Relaxed point defects in Mo4N3 (Imm2)

Each is one defect in a periodic cell, named by the atoms that it adds and removes. Nearby atoms may have rearranged, and its site needn't be the most stable one. Unless it was free, the lattice is the bulk crystal's, which may come from another functional.

Ti in place of one Mo atom (Mo47N36Ti), relaxed in r2SCAN:
84
Lattice="0 -7.0982 -7.4926 8.5649 7.0982 0 17.1298 14.1965 14.9853" pbc="T T T"
Mo 1.421 -4.995 -6.193
Mo 5.716 -0.002 -4.873
Mo 8.565 0.008 -4.877
N 2.845 -2.131 -4.592
N 5.71 -2.131 -4.593
N 8.565 2.121 -4.572
Mo 1.445 -3.523 -3.761
Mo 12.836 3.55 -3.735
N 4.281 -0.005 -3.281
N 7.149 0.023 -3.26
Mo 2.856 -1.445 -2.454
Mo 5.715 -1.446 -2.454
Mo 5.713 1.437 -2.455
Ti 8.565 1.408 -2.456
Mo 7.146 3.543 -1.131
Mo 9.984 3.543 -1.131
Mo 12.844 3.549 -1.128
N 9.991 5.675 -0.851
N 4.278 1.421 -0.846
N 7.14 1.41 -0.835
N 9.99 1.41 -0.835
N 12.855 5.678 -0.845
Mo 5.702 0.006 -0.001
Mo 8.565 0.011 -0.015
Mo 11.416 7.101 0.006
N 5.713 3.548 0.468
N 8.565 3.549 0.465
N 11.417 3.548 0.468
Mo 4.28 2.102 1.293
Mo 7.134 2.099 1.29
Mo 9.996 2.099 1.29
Mo 7.138 4.992 1.293
Mo 9.992 4.992 1.293
Mo 12.841 4.991 1.292
Mo 11.414 7.097 2.62
Mo 14.273 7.098 2.614
Mo 17.13 7.1 2.608
N 8.565 4.974 2.897
N 11.419 4.967 2.899
N 14.285 4.967 2.9
N 11.417 9.226 2.898
N 14.278 9.228 2.899
N 17.13 9.227 2.89
Mo 15.705 10.642 3.751
Mo 18.555 10.642 3.751
N 9.981 7.122 4.233
N 12.849 7.094 4.212
N 15.704 7.101 4.21
Mo 8.565 5.641 5.042
Mo 11.415 5.652 5.039
Mo 14.274 5.654 5.039
Mo 11.417 8.535 5.038
Mo 14.271 8.544 5.037
Mo 17.13 8.543 5.034
Mo 15.701 10.643 6.366
Mo 18.558 10.643 6.366
N 12.851 8.519 6.647
N 15.704 8.52 6.642
N 18.555 8.52 6.642
N 15.709 12.78 6.644
N 18.551 12.78 6.644
N 21.405 12.777 6.647
Mo 11.428 7.104 7.492
Mo 17.13 7.102 7.492
Mo 22.843 14.2 7.498
N 17.13 10.647 7.964
N 14.273 10.652 7.963
N 19.987 10.652 7.963
Mo 12.85 9.2 8.786
Mo 15.709 9.202 8.792
Mo 15.701 12.096 8.774
Mo 18.559 12.096 8.774
Mo 21.418 12.089 8.784
Mo 19.987 14.197 10.106
N 17.13 12.06 10.391
N 19.982 16.326 10.391
N 22.843 16.324 10.391
Mo 15.684 10.673 11.224
Mo 21.423 17.747 11.25
N 18.556 14.199 11.703
Mo 17.13 12.757 12.527
Mo 19.988 15.642 12.529
Mo 21.415 17.746 13.858
N 24.268 19.871 14.135

Ti in place of one N atom (Mo48N35Ti), relaxed in r2SCAN:
84
Lattice="0 -7.0982 -7.4926 8.5649 7.0982 0 17.1298 14.1965 14.9853" pbc="T T T"
Mo 1.647 -5.105 -6.329
Mo 5.7 -0.002 -4.874
Mo 8.568 0.05 -4.883
N 2.926 -2.097 -4.638
N 5.738 -2.122 -4.593
Mo 10.362 3.589 -3.54
N 4.287 -0.005 -3.268
N 7.169 0.039 -3.284
Mo 5.729 -1.452 -2.45
Mo 2.884 -1.427 -2.432
Mo 5.704 1.446 -2.436
Mo 8.568 1.454 -2.421
Mo 7.154 3.546 -1.061
Mo 9.982 3.547 -1.061
N 4.293 1.416 -0.851
N 7.127 1.412 -0.814
N 10.009 1.412 -0.815
N 10.001 5.669 -0.817
N 12.873 5.66 -0.85
Mo 5.714 -0.002 -0.003
Mo 11.449 7.038 -0.002
N 5.717 3.548 0.484
N 8.568 3.544 0.529
N 11.419 3.548 0.484
Mo 4.342 2.1 1.29
Mo 7.157 2.081 1.318
Mo 9.979 2.082 1.318
Mo 7.15 4.994 1.316
Mo 9.986 4.994 1.316
Mo 12.83 4.995 1.282
Mo 11.436 7.096 2.619
Mo 14.265 7.091 2.61
N 8.568 4.976 2.913
N 11.398 4.976 2.899
N 14.21 5.002 2.855
N 11.533 9.204 2.89
N 14.323 9.214 2.908
N 17.133 9.211 2.906
Mo 4.377 3.54 3.714
Mo 12.758 3.541 3.714
Mo 15.724 10.64 3.765
Mo 18.541 10.64 3.765
N 9.966 7.137 4.209
N 12.849 7.093 4.224
N 15.698 7.067 4.209
Mo 11.406 5.646 5.042
Mo 8.568 5.671 5.037
Mo 14.281 8.535 5.04
Mo 17.133 8.531 5.017
Mo 14.252 5.671 5.061
Mo 11.432 8.544 5.057
Mo 12.842 10.643 6.346
Mo 15.704 10.639 6.368
Mo 18.561 10.639 6.368
N 12.842 8.514 6.642
N 15.725 8.5 6.593
N 18.54 8.499 6.593
N 21.392 12.758 6.643
N 15.712 12.767 6.661
N 18.553 12.767 6.66
Mo 11.421 7.096 7.49
Mo 22.818 14.136 7.491
Mo 17.133 14.182 7.512
N 14.222 10.659 7.937
N 20.044 10.659 7.937
N 17.133 10.595 7.982
Mo 15.488 9.091 8.657
Mo 12.794 9.198 8.783
Mo 15.673 12.071 8.796
Mo 18.592 12.071 8.796
Mo 21.436 12.093 8.775
Ti 17.133 9.988 10.075
Mo 17.133 14.158 10.117
Mo 20.001 14.19 10.102
N 17.133 12.071 10.376
N 19.943 16.312 10.4
N 22.733 16.303 10.383
Mo 23.903 17.786 11.446
N 18.567 14.165 11.702
Mo 17.133 12.734 12.538
Mo 19.984 15.634 12.533
Mo 21.424 17.742 13.839
N 24.264 19.865 14.168
Mo 17.132 14.186 14.944
